Relaxed crystal structures

WMo2NiB3 (Cmcm), relaxed in LDA:
{"group": "Cmcm", "cell": {"a": 3.151, "b": 8.33, "c": 10.62}, "sites": [["W", "4c", 0, 0.0006, 0.25], ["Mo", "8f", 0, 0.2875, 0.1086], ["Ni", "4a", 0, 0, 0], ["B", "4c", 0, 0.7068, 0.25], ["B", "8f", 0, 0.4127, 0.6038]]}

MoOs2 (C2/m), relaxed in r2SCAN:
{"group": "C2/m", "cell": {"a": 10.067, "b": 2.741, "c": 6.516, "beta": 103.9}, "sites": [["Mo", "4i", 0.0305, 0, 0.3033], ["Os", "4i", 0.3007, 0, 0.3608], ["Os", "4i", 0.3573, 0, 0.9736]]}

V7Mo (R-3m), relaxed in r2SCAN:
{"group": "R-3m", "cell": {"a": 8.443, "c": 10.607}, "sites": [["V", "6c", 0, 0, 0.1213], ["V", "18h", 0.167, 0.833, 0.2081], ["V", "18h", 0.1667, 0.8333, 0.9584], ["Mo", "6c", 0, 0, 0.3725]]}
